Relaxed structures: F-43m ScNiBi(110) on Fm-3m PrN(100)

3 cells of ScNiBi(110) on 6 of PrN(100), with [1-1-2] along [011]; the film is strained by +2.9% and −3.0% in the plane and +0.1% along its normal. The learned potential PET-MAD placed the film on the substrate, for up to three pairs of terminations. DFT then relaxed up to 6 Å on each side of the interface, with the rest of the substrate held and the rest of the film rigid, and the same atoms of each slab alone.

The interface (33 Bi, 54 N, 33 Ni, 54 Pr and 33 Sc atoms), relaxed in r2SCAN+rVV10:
207
Lattice="7.3572 0 0 0 11.0358 0 0 0 60.48" pbc="T T F"
Pr 0.002 0.002 7.39
Pr 3.68 0.002 7.39
Pr 0.002 3.68 7.39
Pr 3.68 3.68 7.39
Pr 0.002 7.359 7.39
Pr 3.68 7.359 7.39
N 1.835 1.831 7.498
N 5.514 1.831 7.498
N 1.835 5.51 7.498
N 5.514 5.51 7.498
N 1.835 9.188 7.498
N 5.514 9.188 7.498
N 3.676 0.002 9.865
N 7.355 0.002 9.865
N 3.676 3.681 9.865
N 7.355 3.681 9.865
N 3.676 7.36 9.865
N 7.355 7.36 9.865
Pr 1.841 1.839 9.955
Pr 5.519 1.839 9.955
Pr 1.841 5.518 9.955
Pr 5.519 5.518 9.955
Pr 1.841 9.196 9.955
Pr 5.519 9.196 9.955
Pr 0 0 12.588
Pr 3.679 0 12.588
N 1.839 1.839 12.588
N 5.518 1.839 12.588
Pr 0 3.679 12.588
Pr 3.679 3.679 12.588
N 1.839 5.518 12.588
N 5.518 5.518 12.588
Pr 0 7.357 12.588
Pr 3.679 7.357 12.588
N 1.839 9.197 12.588
N 5.518 9.197 12.588
N 0 0 15.189
N 3.679 0 15.189
Pr 1.839 1.839 15.189
Pr 5.518 1.839 15.189
N 0 3.679 15.189
N 3.679 3.679 15.189
Pr 1.839 5.518 15.189
Pr 5.518 5.518 15.189
N 0 7.357 15.189
N 3.679 7.357 15.189
Pr 1.839 9.197 15.189
Pr 5.518 9.197 15.189
Pr 0 0 17.79
Pr 3.679 0 17.79
N 1.839 1.839 17.79
N 5.518 1.839 17.79
Pr 0 3.679 17.79
Pr 3.679 3.679 17.79
N 1.839 5.518 17.79
N 5.518 5.518 17.79
Pr 0 7.357 17.79
Pr 3.679 7.357 17.79
N 1.839 9.197 17.79
N 5.518 9.197 17.79
N 0 0 20.391
N 3.679 0 20.391
Pr 1.839 1.839 20.391
Pr 5.518 1.839 20.391
N 0 3.679 20.391
N 3.679 3.679 20.391
Pr 1.839 5.518 20.391
Pr 5.518 5.518 20.391
N 0 7.357 20.391
N 3.679 7.357 20.391
Pr 1.839 9.197 20.391
Pr 5.518 9.197 20.391
Pr 0 0 22.993
Pr 3.679 0 22.993
N 1.839 1.839 22.993
N 5.518 1.839 22.993
Pr 0 3.679 22.993
Pr 3.679 3.679 22.993
N 1.839 5.518 22.993
N 5.518 5.518 22.993
Pr 0 7.357 22.993
Pr 3.679 7.357 22.993
N 1.839 9.197 22.993
N 5.518 9.197 22.993
Pr 1.815 1.831 25.522
Pr 5.519 5.52 25.504
Pr 5.525 1.839 25.613
N 3.684 3.681 25.627
N 7.332 3.656 25.608
Pr 1.832 5.539 25.57
N 7.339 7.329 25.647
Pr 1.853 9.219 25.627
Pr 5.557 9.176 25.601
N 3.64 11.029 25.614
N 0.04 0.011 25.686
N 3.728 7.36 25.68
N 1.735 5.393 27.919
Pr 3.702 0.014 28.095
N 5.411 1.89 28.059
Pr 3.57 3.717 28.064
N 5.681 9.061 28.089
Pr 7.33 3.707 28.155
Pr 0.12 7.309 28.188
Pr 3.783 7.445 28.188
N 1.831 9.273 28.201
Pr 7.308 10.994 28.238
N 1.863 1.823 28.501
N 5.359 5.495 28.593
Ni 5.268 1.952 29.939
Ni 1.883 9.505 30.153
Sc 2.123 1.588 30.524
Sc 4.954 5.215 30.619
Bi 2.262 6.897 31.036
Sc 6.942 8.793 31.043
Bi 4.584 10.71 31.121
Ni 7.161 6.067 31.198
Bi 7.122 3.304 31.255
Bi 3.455 3.327 33.034
Bi 0.999 10.687 33.007
Sc 3.367 8.796 33.13
Sc 5.835 1.429 33.169
Bi 5.822 6.969 33.219
Ni 5.89 9.68 33.23
Ni 1.017 2.307 33.272
Sc 1.008 5.117 33.276
Ni 3.421 6.02 33.261
Sc 2.204 1.428 35.33
Ni 4.634 2.352 35.342
Sc 7.106 8.81 35.342
Ni 2.179 9.716 35.311
Bi 7.111 3.278 35.381
Sc 4.624 5.077 35.355
Ni 7.092 6.031 35.384
Bi 2.207 6.995 35.384
Bi 4.656 10.65 35.365
Sc 5.857 1.436 37.546
Ni 0.952 2.35 37.544
Bi 3.422 3.3 37.547
Sc 0.952 5.115 37.546
Ni 3.405 6.028 37.544
Bi 5.874 6.979 37.547
Sc 3.404 8.793 37.546
Ni 5.857 9.707 37.544
Bi 0.97 10.658 37.547
Sc 2.178 1.436 39.74
Ni 4.631 2.35 39.738
Bi 7.101 3.3 39.741
Sc 4.63 5.115 39.74
Ni 7.083 6.028 39.738
Bi 2.196 6.979 39.741
Sc 7.083 8.793 39.74
Ni 2.179 9.707 39.738
Bi 4.648 10.658 39.741
Sc 5.857 1.436 41.934
Ni 0.952 2.35 41.932
Bi 3.422 3.3 41.934
Sc 0.952 5.115 41.934
Ni 3.405 6.028 41.932
Bi 5.874 6.979 41.934
Sc 3.404 8.793 41.934
Ni 5.857 9.707 41.932
Bi 0.97 10.658 41.934
Sc 2.178 1.436 44.128
Ni 4.631 2.35 44.125
Bi 7.101 3.3 44.128
Sc 4.63 5.115 44.128
Ni 7.083 6.028 44.125
Bi 2.196 6.979 44.128
Sc 7.083 8.793 44.128
Ni 2.179 9.707 44.125
Bi 4.648 10.658 44.128
Sc 5.857 1.436 46.321
Ni 0.952 2.35 46.319
Bi 3.422 3.3 46.322
Sc 0.952 5.115 46.321
Ni 3.405 6.028 46.319
Bi 5.874 6.979 46.322
Sc 3.404 8.793 46.321
Ni 5.857 9.707 46.319
Bi 0.97 10.658 46.322
Sc 2.18 1.437 48.493
Ni 4.635 2.345 48.488
Bi 7.1 3.301 48.506
Sc 4.633 5.115 48.493
Ni 7.088 6.023 48.488
Bi 2.195 6.98 48.506
Sc 7.085 8.794 48.493
Ni 2.183 9.702 48.488
Bi 4.648 10.659 48.506
Sc 5.849 1.433 50.737
Ni 0.949 2.355 50.693
Bi 3.409 3.313 50.662
Sc 0.944 5.111 50.737
Ni 3.402 6.034 50.693
Bi 5.861 6.991 50.662
Sc 3.397 8.79 50.737
Ni 5.854 9.712 50.693
Bi 0.956 10.67 50.662
Sc 2.276 1.381 52.749
Ni 4.725 2.296 52.692
Sc 4.728 5.06 52.749
Ni 7.178 5.974 52.692
Sc 7.181 8.739 52.749
Ni 2.273 9.653 52.692
Bi 7.174 3.281 53.068
Bi 2.269 6.959 53.068
Bi 4.722 10.638 53.068

The strained slab of F-43m ScNiBi(110) alone (33 Bi, 33 Ni and 33 Sc atoms), relaxed in r2SCAN+rVV10:
99
Lattice="7.3572 0 0 0 11.0358 0 0 0 35.84" pbc="T T F"
Bi 7.244 3.24 6.755
Bi 2.339 6.918 6.754
Bi 4.791 10.597 6.754
Sc 2.319 1.353 7.122
Sc 4.771 5.032 7.122
Sc 7.223 8.71 7.122
Ni 4.743 2.306 7.164
Ni 7.196 5.984 7.164
Ni 2.291 9.663 7.164
Sc 5.851 1.414 9.117
Sc 0.946 5.093 9.117
Sc 3.398 8.771 9.117
Ni 0.986 2.304 9.153
Bi 3.412 3.297 9.188
Ni 3.439 5.983 9.153
Bi 5.864 6.976 9.188
Ni 5.891 9.661 9.153
Bi 0.96 10.654 9.188
Bi 7.112 3.275 11.333
Bi 2.207 6.953 11.333
Bi 4.66 10.632 11.333
Sc 2.193 1.413 11.357
Ni 4.636 2.334 11.358
Sc 4.645 5.092 11.357
Ni 7.088 6.013 11.358
Sc 7.097 8.77 11.357
Ni 2.183 9.691 11.358
Sc 5.858 1.417 13.533
Ni 0.954 2.33 13.531
Bi 3.423 3.281 13.534
Sc 0.953 5.096 13.533
Ni 3.406 6.009 13.531
Bi 5.876 6.96 13.534
Sc 3.406 8.774 13.533
Ni 5.859 9.688 13.531
Bi 0.971 10.638 13.534
Sc 2.179 1.417 15.727
Ni 4.632 2.33 15.725
Bi 7.102 3.281 15.728
Sc 4.632 5.096 15.727
Ni 7.085 6.009 15.725
Bi 2.197 6.96 15.728
Sc 7.084 8.774 15.727
Ni 2.18 9.688 15.725
Bi 4.65 10.638 15.728
Sc 5.858 1.417 17.921
Ni 0.954 2.33 17.919
Bi 3.423 3.281 17.922
Sc 0.953 5.096 17.921
Ni 3.406 6.009 17.919
Bi 5.876 6.96 17.922
Sc 3.406 8.774 17.921
Ni 5.859 9.688 17.919
Bi 0.971 10.638 17.922
Sc 2.179 1.417 20.114
Ni 4.632 2.33 20.112
Bi 7.102 3.281 20.115
Sc 4.632 5.096 20.114
Ni 7.085 6.009 20.112
Bi 2.197 6.96 20.115
Sc 7.084 8.774 20.114
Ni 2.18 9.688 20.112
Bi 4.65 10.638 20.115
Sc 5.858 1.417 22.308
Ni 0.954 2.33 22.306
Bi 3.423 3.281 22.309
Sc 0.953 5.096 22.308
Ni 3.406 6.009 22.306
Bi 5.876 6.96 22.309
Sc 3.406 8.774 22.308
Ni 5.859 9.688 22.306
Bi 0.971 10.638 22.309
Sc 2.182 1.418 24.48
Ni 4.637 2.325 24.475
Bi 7.102 3.282 24.493
Sc 4.634 5.096 24.48
Ni 7.089 6.004 24.475
Bi 2.197 6.961 24.493
Sc 7.087 8.775 24.48
Ni 2.184 9.683 24.475
Bi 4.649 10.64 24.493
Bi 3.41 3.294 26.649
Bi 5.862 6.972 26.649
Bi 0.958 10.651 26.649
Sc 5.851 1.414 26.724
Ni 0.951 2.336 26.68
Sc 0.946 5.092 26.724
Ni 3.403 6.015 26.68
Sc 3.398 8.771 26.724
Ni 5.856 9.693 26.68
Sc 2.277 1.362 28.735
Ni 4.727 2.277 28.679
Sc 4.729 5.041 28.735
Ni 7.179 5.955 28.679
Sc 7.182 8.72 28.735
Ni 2.274 9.634 28.679
Bi 7.176 3.262 29.055
Bi 2.271 6.94 29.055
Bi 4.723 10.619 29.055
